Relaxed crystal structures

MnCoAl2 (I4/mmm), relaxed in PBEsol:
{"group": "I4/mmm", "cell": {"a": 3.923, "c": 6.264}, "sites": [["Mn", "2a", 0, 0, 0], ["Co", "2b", 0, 0, 0.5], ["Al", "4d", 0, 0.5, 0.25]]}
